Relaxed structures: Ga3Ba on amorphous HfO2

The learned potential PET-MAD made the oxide and the electrode by melting and quenching. DFT then relaxed the atoms toward forces of 0.1 eV/Å.

A periodic stack of oxide and electrode (Ba10Ga30Hf42O84), relaxed in r2SCAN:
166
Lattice="10.5 0 0 0 10.5 0 0 0 25.6829" pbc="T T T"
Hf 3.949 5.284 0.057
O 8.826 2.793 0.227
Hf 5.455 10.352 0.325
O 1.274 1.816 0.94
O 6.979 8.898 0.866
Hf 6.939 6.814 1.031
O 0.116 7.341 1.083
O 5.855 5.033 1.372
O 9.024 0.432 1.508
O 3.463 3.927 1.606
O 0.616 4.294 1.613
O 1.822 9.513 1.644
O 3.404 6.466 1.674
O 4.615 9.189 1.834
Hf 10.286 9.26 1.869
O 6.048 0.778 2.184
O 8.463 6.032 2.346
Hf 1.99 2.923 2.519
Hf 10.432 5.903 2.522
Hf 3.094 8.312 2.678
O 6.415 7.308 2.949
O 8.769 8.486 3.013
Hf 6.769 9.329 2.97
Hf 4.33 5.075 3.084
Hf 9.119 1.508 3.266
O 2.974 1.393 3.495
O 1.175 7.276 3.452
O 10.487 10.393 3.62
O 5.388 3.399 3.69
Hf 4.972 1.373 3.757
O 0.41 2.558 3.78
O 7.876 0.266 4.145
O 8.094 3.055 4.094
O 2.718 4.253 4.104
O 4.05 6.857 4.151
Hf 8.085 6.799 4.294
O 5.234 9.931 4.342
O 9.694 5.338 4.416
O 2.466 9.314 4.461
Hf 1.429 0.667 4.905
O 7.289 8.582 5.126
O 6.597 5.722 5.195
Hf 1.263 7.922 5.359
Hf 9.672 3.527 5.498
Hf 6.469 3.615 5.471
O 9.711 7.78 5.515
O 9.867 1.386 5.59
Hf 9.114 9.809 5.567
O 5.747 1.63 5.672
Hf 4.526 6.571 6.035
O 2.382 1.901 6.206
O 4.609 4.505 6.202
O 0.696 9.75 6.227
Hf 6.068 9.83 6.184
Hf 2.591 3.849 6.308
O 2.492 6.692 6.375
O 0.687 4.258 6.585
O 8.082 3.577 6.696
O 5.17 8.223 6.886
O 7.844 10.284 7.015
Ba 0.692 6.221 8.653
Ba 2.225 0.892 8.82
Ba 7.859 1.538 9.019
Ga 3.134 4.111 9.22
Ba 5.692 6.6 10.431
Ga 0.225 9.398 10.4
Ga 2.747 8.514 10.533
Ga 4.571 2.551 10.6
Ga 4.883 10.206 10.559
Ga 8.892 7.62 10.743
Ga 2.646 5.625 11.2
Ga 7.361 9.59 11.25
Ga 0.178 1.259 11.703
Ga 6.654 3.414 11.822
Ga 0.826 7.226 12.091
Ga 8.205 1.258 12.486
Ga 2.411 2.145 12.586
Ga 1.902 9.814 12.718
Ga 4.905 1.628 13.001
Ba 9.772 4.482 13.059
Ga 9.557 9.083 13.059
Ga 4.998 9.382 13.149
Ga 7.179 7.715 13.4
Ga 3.66 5.644 13.497
Ga 6.318 5.227 13.778
Ga 3.08 8.181 14.413
Ga 6.972 2.425 14.481
Ga 7.279 10.105 14.535
Ga 2.464 3.697 14.59
Ga 0.492 7.49 14.722
Ba 0.014 0.703 15.313
Ga 7.417 4.461 15.915
Ba 4.213 0.759 16.207
Ga 0.037 5.301 16.238
Ga 1.558 3.301 16.785
Ga 1.706 8.678 16.84
Ba 8.151 7.511 16.919
Ba 4.13 5.598 17.1
Ga 0.921 6.827 18.258
Ba 8.572 2.87 18.497
O 5.557 1.158 18.596
O 8.576 10.474 18.794
O 6.474 8.429 18.909
O 7.902 6.047 19.408
O 0.113 4.28 19.468
Hf 6.753 10.253 19.519
Hf 1.627 3.004 19.586
O 3.579 3.74 19.646
O 5.058 6.261 19.581
Hf 10.289 10.097 19.805
O 0.145 1.573 20.021
Hf 4.849 2.055 20.208
Hf 9.7 5.856 20.208
O 2.94 1.407 20.289
O 1.689 9.494 20.332
Hf 6.615 7.14 20.463
O 9.886 8.125 20.561
O 6.981 1.365 20.85
O 5.872 3.798 20.759
Hf 4.296 5.163 21.026
O 4.965 10.45 21.046
O 8.875 3.478 21.247
Hf 1.463 7.621 21.191
O 2.482 5.88 21.419
O 7.228 9.136 21.381
Hf 3.038 10.346 21.569
O 1.299 3.134 21.728
O 9.794 10.464 21.747
O 8.158 6.634 22.016
O 3.23 8.392 22.043
Hf 10.115 2.042 22.138
Hf 7.16 3.073 22.085
O 0.118 5.903 22.093
O 5.284 6.659 22.2
Hf 9.1 8.546 22.511
O 3.663 3.929 22.623
Hf 6.594 0.121 22.727
O 5.4 1.874 22.76
O 0.67 8.387 22.899
Hf 1.659 4.712 22.965
O 8.203 1.623 23.143
O 2.601 0.797 23.303
O 10.121 3.714 23.526
Hf 9.011 5.547 23.616
O 7.308 4.234 23.679
Hf 4.276 7.738 23.669
O 8.089 9.739 23.845
Hf 3.858 2.416 23.96
O 5.3 9.531 23.975
O 2.855 6.264 24.243
O 9.311 7.439 24.228
O 0.158 1.406 24.318
O 2.261 3.573 24.706
O 0.444 5.521 24.735
Hf 0.812 7.574 24.833
O 2.563 8.799 24.815
Hf 8.826 0.695 25.101
O 5.045 3.634 25.068
O 5.297 6.787 25.235
Hf 1.841 0.171 25.276
O 6.769 1.207 25.268
Hf 0.307 3.322 25.447
O 10.471 9.628 25.476
O 3.782 0.952 25.598
Hf 7.014 3.76 25.625
O 8.036 5.513 25.551

A periodic stack of oxide and electrode (Ba10Ga30Hf42O84), relaxed in r2SCAN:
166
Lattice="10.5 0 0 0 10.5 0 0 0 25.1272" pbc="T T T"
Hf 7.952 9.867 0.163
O 4.795 0.928 0.324
O 10.215 6.931 0.342
O 7.606 1.483 0.644
Hf 3.226 6.923 0.59
O 1.669 5.346 0.948
O 4.387 8.622 1.055
O 9.789 9.517 1.085
O 0.068 2.427 1.368
O 2.58 0.382 1.575
O 7.534 6.109 1.638
Hf 0.503 0.513 1.726
Hf 5.983 7.654 1.728
O 3.167 3.026 1.82
O 5.799 3.084 1.76
O 4.545 6.063 2.001
O 7.086 9.374 2.049
O 2.154 7.752 2.223
Hf 4.199 1.271 2.281
Hf 1.232 3.742 2.26
Hf 0.315 6.925 2.309
Hf 7.643 2.107 2.574
O 10.202 5.122 2.821
Hf 4.477 4.294 2.87
O 9.012 0.692 3.176
O 9.161 7.641 3.247
O 6.217 1.079 3.401
O 0.942 9.967 3.418
Hf 8.069 5.823 3.607
O 2.6 4.629 3.746
O 1.107 2.216 3.837
O 8.381 3.653 3.811
Hf 8.17 9.393 3.757
O 3.907 10.191 3.755
O 6.622 7.414 3.877
Hf 2.491 8.728 4.017
O 4.116 2.35 4.157
O 6.023 4.672 4.188
O 1.077 7.028 4.396
O 3.745 7.309 4.99
Hf 0.447 0.485 5.138
Hf 5.158 0.544 5.189
O 6.756 9.717 5.172
Hf 2.448 2.88 5.272
O 9.103 6.002 5.421
O 9.465 9.496 5.392
Hf 9.423 3.793 5.575
Hf 2.337 5.86 5.587
Hf 5.641 7.901 5.684
O 1.463 9.203 5.747
O 0.94 4.234 5.823
O 9.656 1.856 5.961
Hf 5.783 4.136 6.082
Hf 10.355 7.753 6.11
O 2.055 1.216 6.169
O 3.702 4.327 6.173
O 5.722 2.056 6.352
O 4.612 9.504 6.412
O 5.827 6.122 6.619
O 7.772 3.899 6.702
O 1.453 6.84 6.999
Ba 7.866 0.887 7.518
Ba 2.62 9.107 8.163
Ba 7.729 6.049 8.404
Ga 9.658 8.573 8.929
Ga 5.167 2.147 10.625
Ga 0.239 5.474 10.731
Ga 0.52 10.142 10.718
Ga 3.636 0.05 11.025
Ga 4.638 4.638 11.096
Ga 8.934 7.189 11.115
Ga 2.612 6.259 11.235
Ga 4.3 8.05 11.235
Ba 7.05 9.972 11.16
Ga 6.371 6.549 11.491
Ba 8.172 3.666 11.631
Ba 1.877 2.613 11.758
Ga 0.573 8.015 12.348
Ga 9.912 0.23 12.966
Ga 5.14 2.89 13.425
Ga 0.59 5.133 13.377
Ga 3.375 10.153 13.631
Ga 3.259 4.919 13.74
Ga 8.565 8.133 13.697
Ga 7.485 1.466 13.828
Ga 5.774 8.06 13.836
Ga 6.425 5.47 13.896
Ga 2.816 7.674 13.859
Ga 9.628 2.597 14.843
Ga 1.201 0.944 14.932
Ga 8.944 5.199 14.868
Ga 5.756 10.43 14.955
Ga 0.241 7.25 15.056
Ga 3.716 1.596 15.404
Ga 4.489 6.346 15.488
Ga 9.947 9.697 15.463
Ga 8.079 0.753 16.245
Ba 6.226 3.602 16.547
Ba 1.546 4.35 16.793
Ba 7.418 7.568 17.009
Ba 2.57 8.474 17.63
O 2.055 2.353 18.482
Hf 3.883 1.567 18.562
O 9.404 2.438 18.608
O 5.895 1.982 18.7
O 7.228 9.619 18.651
O 4.032 10.196 18.906
Hf 7.794 1.118 19.014
O 0.149 4.779 19.04
O 4.948 7.634 19.026
O 5.289 4.438 19.122
O 2.564 5.838 19.239
O 0.981 10.196 19.189
Hf 8.755 4.424 19.316
O 7.702 6.177 19.348
Hf 0.526 1.596 19.469
Hf 5.689 9.369 19.768
Hf 4.369 5.988 19.952
O 10.004 7.413 20.038
O 9.327 0.463 20.435
O 7.743 2.964 20.389
Hf 0.917 5.943 20.459
O 3.926 2.055 20.595
Hf 5.682 3.119 20.57
Hf 0.178 9.178 20.739
O 6.561 0.541 20.751
O 1.938 7.855 20.764
Hf 8.207 7.085 21.106
O 1.198 1.969 21.32
O 9.187 5.163 21.262
O 6.48 8.271 21.264
O 4.096 4.388 21.468
O 6.464 4.688 21.727
O 1.54 4.759 21.937
O 4.427 6.867 21.942
O 8.966 8.89 21.873
Hf 8.043 0.552 22.192
Hf 2.817 2.967 22.218
O 1.051 9.719 22.489
O 9.31 2.243 22.587
Hf 2.633 7.776 22.646
Hf 8.145 3.898 22.655
O 6.802 2.169 22.919
O 0.58 7.059 22.928
O 7.405 6.661 23.004
Hf 0.559 1.334 23.25
Hf 5.089 5.178 23.202
Hf 5.907 8.222 23.245
O 4.085 9.159 23.206
O 2.799 1.196 23.303
O 6.822 10.013 23.529
O 9.354 0.085 23.812
O 1.266 3.178 23.827
O 4.34 3.404 23.822
O 2.845 6.021 23.845
O 9.383 4.878 23.993
Hf 0.917 5.176 23.952
Hf 10.489 8.772 24.157
O 6.79 4.371 24.322
O 5.074 6.696 24.591
O 2.132 8.394 24.669
Hf 3.15 10.335 24.721
Hf 5.972 2.501 24.759
O 1.062 0.18 24.877
Hf 8.329 6.463 24.854
O 6.956 8.081 25.12

A periodic stack of oxide and electrode (Ba10Ga30Hf42O84), relaxed in r2SCAN:
166
Lattice="10.5 0 0 0 10.5 0 0 0 25.0948" pbc="T T T"
O 0.663 0.911 0.146
Hf 0.555 4.138 0.091
O 6.009 1.037 0.407
Hf 2.105 9.988 0.395
Hf 5.428 9.603 0.916
O 6.65 5.191 1.053
O 3.873 5.787 1.087
O 6.561 7.846 1.14
O 1.234 5.973 1.155
O 9.068 6.257 1.211
O 2.256 3.545 1.256
O 7.827 2.478 1.351
O 3.559 0.397 1.455
Hf 9.607 1.07 1.519
O 9.994 3.568 1.633
O 4.694 2.881 1.671
O 1.729 8.767 1.951
O 9.602 9.588 2.033
Hf 8.253 4.476 2.242
Hf 5.384 6.55 2.186
Hf 10.326 7.675 2.212
Hf 6.145 1.712 2.404
O 4.513 8.414 2.373
O 0.965 1.215 2.587
O 6.677 10.252 2.58
Hf 2.971 2.036 2.666
Hf 2.319 5.284 2.885
O 8.967 1.2 3.514
O 6.967 3.21 3.592
O 6.613 5.736 3.583
O 8.76 7.731 3.552
O 3.892 6.348 3.726
O 1.155 7.049 3.688
Hf 2.986 8.267 3.651
O 4.612 1.214 3.822
O 3.69 3.798 3.82
O 9.171 5.1 3.86
Hf 8.064 9.668 4.041
O 1.317 4.392 4.351
Hf 0.356 0.914 4.495
O 2.219 1.823 4.607
O 1.953 9.847 4.788
Hf 5.359 4.491 4.925
Hf 7.945 6.539 5.048
O 9.943 9.646 5
Hf 7.942 2.471 5.244
O 7.003 8.392 5.303
Hf 3.7 0.365 5.439
O 7.511 0.584 5.509
O 10.026 2.515 5.508
Hf 10.273 4.685 5.659
Hf 2.583 3.436 5.923
O 9.921 6.729 5.95
Hf 0.78 8.309 5.883
O 6.16 3.067 6.042
O 6.067 6.136 5.999
O 2.761 7.63 5.962
O 8.303 4.526 6.139
Hf 4.817 7.889 6.11
O 4 4.67 6.394
O 4.809 9.775 6.707
O 3.287 1.775 6.874
O 1.203 4.342 7.018
Ba 7.174 10.038 7.924
Ba 6.547 4.604 8.165
Ga 0.393 9.515 8.272
Ba 2.155 6.113 8.72
Ba 2.994 1.066 9.428
Ga 9.211 7.831 9.405
Ga 9.713 1.119 9.454
Ga 0.489 3.332 10.349
Ga 9.292 5.393 10.351
Ga 0.789 9.204 10.683
Ga 4.15 4.279 11.007
Ba 6.067 7.102 11.015
Ga 5.612 0.11 11.246
Ga 8.297 9.712 11.291
Ga 0.532 6.71 11.659
Ba 7.755 2.794 11.84
Ga 0.4 1.054 11.935
Ga 2.965 6.294 12.182
Ga 1.887 3.31 12.601
Ga 4.392 2.147 12.832
Ga 3.938 9.27 12.792
Ga 8.945 5.812 13.043
Ga 1.139 9.184 13.218
Ga 5.331 4.74 13.402
Ga 7.781 8.217 13.522
Ga 9.07 0.002 13.668
Ga 6.396 0.453 13.786
Ga 2.488 0.876 14.046
Ga 10.37 4.019 14.344
Ga 1.187 6.254 14.362
Ga 4.048 6.669 14.519
Ga 5.59 8.699 14.943
Ga 0.102 1.525 14.962
Ga 6.04 2.707 15.037
Ga 9.897 8.087 14.975
Ga 4.56 0.614 15.773
Ba 7.378 5.776 15.951
Ba 2.837 3.652 16.113
Ba 2.179 8.913 16.473
Ba 7.959 10.474 16.966
O 3.86 4.467 18.496
O 0.648 6.897 18.502
O 0.513 10.229 18.535
O 3.522 7.999 18.631
O 0.961 3.215 18.719
O 8.974 4.924 18.748
O 6.231 6.41 18.828
O 6.363 2.934 19.158
Hf 0.412 5.048 19.268
O 8.657 8.578 19.252
O 5.923 9.761 19.356
Hf 0.429 1.459 19.534
Hf 4.048 6.249 19.489
Hf 0.145 8.48 19.493
Hf 7.222 4.791 19.593
O 3.353 1.088 19.666
Hf 4.34 2.941 19.743
O 8.968 1.437 19.778
Hf 3.944 9.58 19.851
Hf 6.882 8.108 19.98
O 2.297 5.698 20.419
O 1.88 9.173 20.591
Hf 7.191 1.79 20.752
O 5.222 4.848 20.801
O 4.847 7.691 20.841
O 7.692 6.196 21.136
O 10.496 4.783 21.233
O 5.237 1.898 21.344
O 3.028 3.266 21.319
O 1.039 1.495 21.415
O 7.598 3.622 21.351
O 10.409 7.655 21.418
O 6.952 8.872 21.818
O 4.16 10.01 21.888
Hf 3.261 1.374 22.173
Hf 1.923 4.704 22.187
Hf 9.436 6.155 22.398
Hf 6.364 4.929 22.508
Hf 1.303 8.811 22.48
O 7.666 1.103 22.613
O 10.036 10.03 22.633
O 2.897 7.479 22.814
Hf 4.944 8.371 22.835
O 2.023 0.075 23.335
Hf 0.146 1.394 23.326
Hf 8.134 9.618 23.281
O 1.296 3.131 23.495
O 5.831 6.585 23.532
O 8.125 5.175 23.607
O 0.578 5.683 23.648
O 8.771 7.716 23.717
O 3.152 5.05 23.829
O 3.726 2.089 23.944
O 5.959 3.561 23.944
O 9.404 2.787 24.232
O 6.251 9.297 24.155
Hf 7.428 2.091 24.437
O 1.154 8.337 24.559
Hf 2.574 6.855 24.791
O 8.574 0.362 24.893
O 3.828 8.665 24.867
Hf 4.149 3.644 24.997
Hf 7.56 6.636 24.981

A periodic stack of oxide and electrode (Ba10Ga30Hf42O84), relaxed in r2SCAN:
166
Lattice="10.5 0 0 0 10.5 0 0 0 25.9547" pbc="T T T"
Hf 5.597 4.917 0.003
O 9.736 0.715 0.065
O 9.114 8.745 0.227
O 5.016 0.978 0.278
Hf 3.353 2.406 0.434
Hf 3.329 7.773 0.423
O 1.419 1.737 0.837
Hf 7.353 7.625 0.76
O 7.363 0.256 1.091
O 9.032 3.22 1.111
O 9.16 6.555 1.235
O 4.07 6.018 1.256
O 1.622 7.003 1.32
O 3.129 9.6 1.298
O 5.362 8.252 1.396
Hf 7.13 2.333 1.484
O 5.272 3.419 1.6
O 6.771 5.808 1.788
O 2.712 3.695 1.937
O 0.724 9.912 1.927
Hf 5.161 10.293 1.859
Hf 9.215 9.996 2.07
Hf 8.89 4.918 2.29
O 3.556 1.36 2.388
Hf 2.32 5.526 2.551
O 7.759 8.556 2.58
O 0.305 4.556 2.862
Hf 2.251 0.001 3.135
O 8.842 1.125 3.092
O 6.008 1.282 3.098
O 7.575 3.541 3.058
Hf 5.188 6.068 3.13
Hf 4.128 3.22 3.425
O 4.356 9.826 3.762
O 3.316 6.841 3.941
O 9.596 9.341 4.111
O 1.343 1.496 4.171
O 8.539 5.655 4.34
Hf 0.661 3.326 4.378
O 5.564 4.508 4.402
O 2.531 4.296 4.477
O 0.675 6.873 4.536
Hf 7.72 8.141 4.516
O 5.823 7.477 4.663
Hf 7.401 3.818 5.048
O 2.108 9.36 4.975
Hf 5.516 0.706 5.05
Hf 8.865 0.801 5.059
O 9.362 2.825 5.101
O 4.102 2.044 5.176
O 7.256 9.939 5.17
Hf 4.045 8.382 5.304
Hf 2.049 6.012 5.639
O 7.061 1.924 5.689
Hf 0.262 8.685 5.669
O 0.609 4.54 6.107
O 8.87 7.764 6.105
Hf 9.516 5.862 6.234
O 10.272 0.046 6.329
O 4.677 9.924 6.458
O 3.382 7.096 6.649
O 7.94 4.766 6.748
Ba 2.289 1.075 6.979
O 0.685 7.063 6.994
Ba 6.78 4.356 9.064
Ba 5.718 9.468 9.208
Ba 1.638 6.797 9.463
Ga 3.912 2.41 9.762
Ga 8.587 7.128 9.767
Ga 9.768 2.678 10.431
Ga 9.462 9.302 10.633
Ga 1.531 9.894 10.687
Ga 4.774 6.609 10.842
Ga 1.655 2.041 10.918
Ga 9.536 5.078 10.928
Ga 8.287 0.919 11.155
Ga 5.98 1.83 11.181
Ga 3.228 4.423 11.469
Ga 3.512 8.543 11.831
Ga 3.853 0.664 11.904
Ga 7.181 6.18 12.027
Ga 5.735 4.08 12.307
Ga 9.526 7.444 12.489
Ga 1.02 5.306 12.667
Ga 9.948 3.314 13.135
Ga 0.788 0.739 13.293
Ga 1.484 8.752 13.494
Ba 6.405 9.366 13.524
Ga 8.737 1.167 13.764
Ga 2.23 3.027 13.759
Ga 5.235 2.307 14.074
Ba 3.854 6.059 14.412
Ga 3.179 0.542 14.459
Ga 7.542 3.897 14.502
Ga 0.221 6.781 14.738
Ga 7.997 6.429 14.815
Ga 7.201 1.673 15.719
Ga 3.297 2.848 16.21
Ga 4.936 0.728 16.372
Ba 10.255 3.196 16.542
Ba 2.456 9.212 17.291
Ba 5.857 4.361 17.902
Ba 7.62 9.669 17.875
O 9.256 1.675 18.572
O 0.414 9.197 19.169
O 8.083 4.477 19.531
Hf 0.18 0.595 19.624
O 6.131 2.511 19.746
O 3.594 8.242 19.695
O 1.508 6.084 19.837
O 3.727 4.346 20.012
Hf 8.139 2.565 20.051
O 5.851 6.178 20.091
O 6.33 9.621 20.145
O 8.635 7.82 20.279
Hf 0.213 7.509 20.414
Hf 3.855 6.356 20.487
O 8.926 0.309 20.668
O 3.682 0.858 20.758
Hf 4.526 2.755 20.938
Hf 7.673 5.94 20.915
O 10.138 2.925 20.974
Hf 4.49 9.522 20.988
Hf 1.173 4.453 21.14
O 9.875 5.745 21.384
O 0.944 0.752 21.475
Hf 7.71 9.291 21.551
O 7.734 2.083 22.029
O 1.042 8.184 21.987
O 2.662 3.135 22.149
O 2.663 5.862 22.133
O 4.391 7.585 22.105
O 7.293 7.423 22.37
Hf 9.724 1.456 22.526
O 7.606 4.749 22.644
Hf 2.499 1.147 22.742
O 5.923 9.569 22.683
O 3.209 9.754 22.713
O 4.74 1.632 22.96
O 0.824 4.496 23.079
Hf 2.517 7.808 23.238
O 8.851 10.16 23.159
Hf 6.559 2.946 23.424
Hf 9.488 5.12 23.498
Hf 5.838 7.479 23.745
Hf 2.941 4.619 23.855
O 0.723 1.161 23.99
O 9.298 2.914 23.972
O 9.738 6.993 24.005
O 4.695 5.837 24.249
Hf 4.989 0.1 24.277
O 6.815 1.103 24.396
O 4.181 8.507 24.664
O 3.006 0.785 24.833
O 2.225 6.383 24.756
O 4.388 3.533 24.967
Hf 8.174 10.296 25.041
O 1.484 8.647 25.074
O 6.691 8.914 25.081
O 1.951 3.482 25.195
O 6.895 6.372 25.198
O 6.927 3.506 25.516
O 10.255 4.95 25.477
Hf 0.002 2.893 25.631
Hf 1.232 0.032 25.788
Hf 0.118 6.984 25.75

A periodic stack of oxide and electrode (Ba10Ga30Hf42O84), relaxed in r2SCAN:
166
Lattice="10.5 0 0 0 10.5 0 0 0 25.1733" pbc="T T T"
Hf 5.942 3.81 0.194
Hf 1.296 1.221 0.374
Hf 0.014 8.672 0.42
Hf 7.674 0.766 0.566
O 7.909 4.802 0.662
O 9.61 1.954 0.927
O 5.918 1.98 1.308
O 8.881 9.753 1.277
O 6.388 9.903 1.533
O 0.979 10.124 1.536
O 1.576 7.768 1.569
O 9.672 7.376 1.75
O 3.772 9.604 1.725
O 2.018 5.152 1.766
O 7.069 7.008 1.757
O 5.796 4.489 2.128
O 1.506 2.176 2.221
O 9.79 4.722 2.54
Hf 7.713 5.174 2.714
Hf 0.698 6.304 2.667
Hf 8.168 8.46 2.736
Hf 10.103 2.757 2.821
O 7.88 2.958 2.996
Hf 2.161 9.149 2.99
Hf 5.617 2.716 3.132
O 4.088 1.255 3.237
Hf 5.271 10.101 3.185
O 8.565 6.653 3.963
O 6.492 1.046 4.087
Hf 2.531 2.204 4.131
O 3.904 8.856 4.061
O 1.387 7.526 4.156
O 6.52 8.662 4.184
O 1.595 0.23 4.347
O 9.538 1.567 4.276
O 4.111 3.588 4.253
O 0.924 3.489 4.364
O 9.053 9.329 4.363
O 7.273 4.54 4.661
Hf 7.797 2.392 5.127
Hf 4.745 7.721 5.532
Hf 10.381 0.188 5.564
Hf 8.587 5.682 5.735
O 0.099 5.712 5.888
Hf 7.663 9.102 5.912
O 2.704 2.666 6.146
O 5.045 5.826 6.079
O 6.101 2.792 6.248
O 8.265 0.499 6.332
O 9.058 3.653 6.343
Hf 4.458 3.903 6.304
Hf 0.721 3.642 6.399
Hf 1.244 7.356 6.435
O 3.09 7.92 6.451
O 0.202 8.991 6.571
O 8.064 7.291 6.746
O 5.824 8.828 6.72
O 0.362 1.661 6.809
Ga 2.279 4.899 8.446
Ba 7.812 2.166 8.5
Ba 2.077 1.238 8.834
Ba 5.877 7.117 8.876
Ga 2.098 7.278 9.298
Ga 4.608 3.725 9.378
Ga 5.089 0.657 9.959
Ga 9.773 10.067 10.199
Ga 3.631 9.018 10.324
Ga 7.318 10.255 10.694
Ga 10.202 2.162 10.959
Ba 9.827 5.443 11.039
Ga 6.318 4.373 11.308
Ga 0.955 8.387 11.258
Ga 7.757 2.298 11.866
Ga 4.305 2.588 11.868
Ga 5.888 8.655 11.995
Ba 3.395 5.962 12.345
Ga 1.734 2.808 12.426
Ga 0.542 0.27 12.509
Ga 8.828 8.605 12.574
Ga 2.969 9.495 12.693
Ga 5.92 0.801 12.824
Ga 6.916 6.471 12.873
Ga 9.541 2.336 13.756
Ga 1.027 7.817 13.91
Ga 0.763 4.38 14.412
Ga 2.151 0.747 14.492
Ga 6.413 9.457 14.579
Ga 9.842 10.105 14.624
Ga 3.067 3.261 14.868
Ba 6.521 3.644 14.864
Ga 3.547 8.462 14.927
Ga 5.625 6.984 15.267
Ba 9.06 7.053 15.749
Ga 1.471 9.419 16.188
Ga 7.979 10.431 16.323
Ba 4.43 0.66 16.899
Ba 0.102 2.069 16.966
O 6.917 4.26 17.427
Ba 2.475 6.105 17.425
Hf 6.493 6.13 18.073
O 8.108 7.203 18.392
O 4.745 6.746 18.745
O 1.774 1.32 18.829
O 9.365 3.404 18.969
O 0.223 5.965 19.024
Hf 7.436 3.273 19.144
O 10.014 9.266 19.115
Hf 1.521 9.783 19.076
O 6.971 1.327 19.157
O 2.342 7.996 19.218
O 4.494 2.316 19.336
O 6.06 9.414 19.315
O 3.663 10.089 19.423
Hf 8.037 10.06 19.441
O 6.71 5.097 19.842
O 2.23 4.359 19.875
Hf 9.563 7.373 19.867
Hf 4.262 8.209 19.972
Hf 5.248 0.645 20.202
Hf 2.705 2.361 20.29
Hf 0.047 4.42 20.287
O 8.115 8.563 20.91
O 9.004 0.633 20.957
O 0.722 2.537 21.036
O 9.031 5.73 21.088
O 7.571 3.167 21.215
O 1.398 10.252 21.233
O 3.858 1.15 21.647
O 3.04 7.467 21.641
O 0.193 7.813 21.609
O 6.595 0.326 21.678
Hf 2.843 5.299 21.664
O 4.88 5.64 21.74
O 5.272 8.609 21.768
Hf 6.851 5.032 21.863
Hf 10.493 1.031 22.071
O 0.857 5.182 22.064
O 3.054 3.424 22.238
Hf 1.743 8.777 22.621
Hf 7.152 9.014 22.614
O 6.875 6.923 22.732
Hf 7.403 1.843 22.767
Hf 10.01 6.421 23.013
O 9.406 2.422 23.1
O 5.851 3.301 23.065
Hf 4.687 7.161 23.215
Hf 4.109 2.156 23.42
O 8.385 5.073 23.463
O 3.025 5.892 23.699
O 8.044 0.072 23.864
O 3.442 8.784 23.894
O 0.614 10.441 23.91
O 0.875 7.711 24.042
O 5.615 0.845 24.094
O 8.834 7.855 24.152
O 5.978 8.428 24.437
O 5.619 5.712 24.581
O 7.562 2.603 24.728
O 1.062 3.025 24.654
Hf 9.443 3.655 24.697
O 0.143 5.34 24.706
O 3.11 0.904 24.753
Hf 7.365 6.642 24.92
O 3.907 3.525 25.014
Hf 2.162 4.708 25.056
Hf 4.595 9.885 25.102
